Relaxed structures: Pm-3m NiAl(110) on P63/mmc V2AlC(0001)

5 cells of NiAl(110) on 8 of V2AlC(0001), with [001] along [11-20]; the film is strained by +0.8% and −1.2% in the plane and −0.1% along its normal. The learned potential PET-MAD placed the film on the substrate, for up to three pairs of terminations. DFT then relaxed up to 6 Å on each side of the interface, with the rest of the substrate held and the rest of the film rigid, and the same atoms of each slab alone.

The interface (46 Al, 16 C, 30 Ni and 32 V atoms), relaxed in r2SCAN+rVV10:
124
Lattice="2.8797 0 0 0 19.9514 0 0 0 38.4" pbc="T T F"
Al 0.002 1.667 7.54
Al 1.441 4.161 7.54
Al 0.002 6.655 7.54
Al 1.441 9.149 7.54
Al 0.002 11.643 7.54
Al 1.441 14.136 7.54
Al 0.002 16.63 7.54
Al 1.441 19.124 7.54
V 1.441 0.833 9.744
V 0.001 3.327 9.744
V 1.441 5.821 9.744
V 0.001 8.315 9.744
V 1.441 10.809 9.744
V 0.001 13.303 9.744
V 1.441 15.797 9.744
V 0.001 18.291 9.744
C 0 0.004 10.868
C 1.44 2.497 10.868
C 0 4.991 10.868
C 1.44 7.485 10.868
C 0 9.979 10.868
C 1.44 12.473 10.868
C 0 14.967 10.868
C 1.44 17.461 10.868
V 0 1.665 12
V 1.44 4.159 12
V 0 6.653 12
V 1.44 9.147 12
V 0 11.641 12
V 1.44 14.135 12
V 0 16.629 12
V 1.44 19.123 12
Al 1.44 0.831 14.148
Al 0 3.325 14.148
Al 1.44 5.819 14.148
Al 0 8.313 14.148
Al 1.44 10.807 14.148
Al 0 13.301 14.148
Al 1.44 15.795 14.148
Al 0 18.289 14.148
V 2.78 1.66 16.305
V 1.347 4.169 16.306
V 2.845 6.657 16.31
V 1.482 9.142 16.299
V 0.088 11.648 16.296
V 1.527 14.133 16.306
V 0.028 16.629 16.315
V 1.394 19.124 16.313
C 1.305 2.506 17.418
C 2.774 4.998 17.434
C 1.419 7.481 17.443
C 0.08 9.987 17.416
C 1.561 12.471 17.43
C 0.107 14.959 17.427
C 1.446 17.46 17.444
C 2.796 0.003 17.454
V 1.327 0.871 18.55
V 2.706 3.334 18.522
V 2.867 8.343 18.529
V 1.554 10.809 18.52
V 1.569 15.783 18.534
V 1.317 5.808 18.565
V 0.152 13.304 18.558
V 2.871 18.278 18.553
Ni 2.417 1.492 20.712
Ni 2.416 5.351 20.731
Ni 2.035 9.44 20.699
Al 0.422 11.477 20.738
Ni 1.826 13.451 20.681
Ni 2.023 17.35 20.741
Al 1.019 3.433 20.765
Al 0.852 7.362 20.76
Al 0.429 15.376 20.78
Al 0.834 19.414 20.753
Al 0.653 9.418 22.739
Al 0.84 1.435 22.763
Ni 2.311 3.419 22.796
Al 0.843 5.415 22.774
Ni 2.211 7.421 22.759
Ni 2.008 11.404 22.768
Al 0.551 13.407 22.762
Ni 2.009 15.413 22.799
Al 0.648 17.399 22.766
Ni 2.205 19.393 22.751
Ni 2.203 1.442 24.785
Al 0.778 3.431 24.8
Ni 2.202 5.423 24.79
Al 0.733 7.42 24.785
Ni 2.127 9.414 24.792
Al 0.649 11.413 24.785
Ni 2.081 13.413 24.784
Al 0.648 15.402 24.8
Ni 2.123 17.395 24.794
Al 0.73 19.395 24.787
Al 0.707 1.437 26.808
Ni 2.147 3.432 26.816
Al 0.707 5.427 26.808
Ni 2.147 7.422 26.816
Al 0.707 9.417 26.808
Ni 2.147 11.412 26.816
Al 0.707 13.408 26.808
Ni 2.147 15.403 26.816
Al 0.707 17.398 26.808
Ni 2.147 19.393 26.816
Ni 2.146 1.437 28.78
Al 0.707 3.432 28.835
Ni 2.146 5.427 28.78
Al 0.707 7.422 28.835
Ni 2.146 9.417 28.78
Al 0.707 11.413 28.835
Ni 2.146 13.408 28.78
Al 0.707 15.403 28.835
Ni 2.146 17.398 28.78
Al 0.707 19.393 28.835
Ni 2.147 3.434 30.75
Ni 2.147 7.425 30.75
Ni 2.147 11.415 30.75
Ni 2.147 15.405 30.75
Ni 2.147 19.395 30.75
Al 0.707 1.44 30.899
Al 0.707 5.431 30.899
Al 0.707 9.421 30.899
Al 0.707 13.411 30.899
Al 0.707 17.401 30.899

The strained slab of Pm-3m NiAl(110) alone (30 Al and 30 Ni atoms), relaxed in r2SCAN+rVV10:
60
Lattice="2.8797 0 0 0 19.9514 0 0 0 24" pbc="T T F"
Al 0.697 3.43 6.875
Al 0.697 7.42 6.875
Al 0.697 11.411 6.875
Al 0.697 15.401 6.875
Al 0.697 19.391 6.875
Ni 2.137 1.435 7.067
Ni 2.137 5.425 7.067
Ni 2.137 9.415 7.067
Ni 2.137 13.406 7.067
Ni 2.137 17.396 7.067
Al 0.697 1.434 8.965
Ni 2.137 3.429 8.992
Al 0.697 5.425 8.965
Ni 2.137 7.42 8.992
Al 0.697 9.415 8.965
Ni 2.137 11.41 8.992
Al 0.697 13.405 8.965
Ni 2.137 15.4 8.992
Al 0.697 17.395 8.965
Ni 2.137 19.39 8.992
Ni 2.137 1.434 10.973
Al 0.697 3.429 10.987
Ni 2.137 5.425 10.973
Al 0.697 7.42 10.987
Ni 2.137 9.415 10.973
Al 0.697 11.41 10.987
Ni 2.137 13.405 10.973
Al 0.697 15.4 10.987
Ni 2.137 17.395 10.973
Al 0.697 19.39 10.987
Al 0.697 1.434 13.001
Ni 2.138 3.429 13.008
Al 0.697 5.425 13.001
Ni 2.138 7.42 13.008
Al 0.697 9.415 13.001
Ni 2.138 11.41 13.008
Al 0.697 13.405 13.001
Ni 2.138 15.4 13.008
Al 0.697 17.395 13.001
Ni 2.138 19.39 13.008
Ni 2.137 1.434 14.973
Al 0.697 3.43 15.027
Ni 2.137 5.424 14.973
Al 0.697 7.42 15.027
Ni 2.137 9.415 14.973
Al 0.697 11.41 15.027
Ni 2.137 13.405 14.973
Al 0.697 15.4 15.027
Ni 2.137 17.395 14.973
Al 0.697 19.391 15.027
Ni 2.138 3.432 16.943
Ni 2.138 7.422 16.943
Ni 2.138 11.412 16.943
Ni 2.138 15.403 16.943
Ni 2.138 19.393 16.943
Al 0.697 1.438 17.091
Al 0.697 5.428 17.091
Al 0.697 9.418 17.091
Al 0.697 13.409 17.091
Al 0.697 17.399 17.091
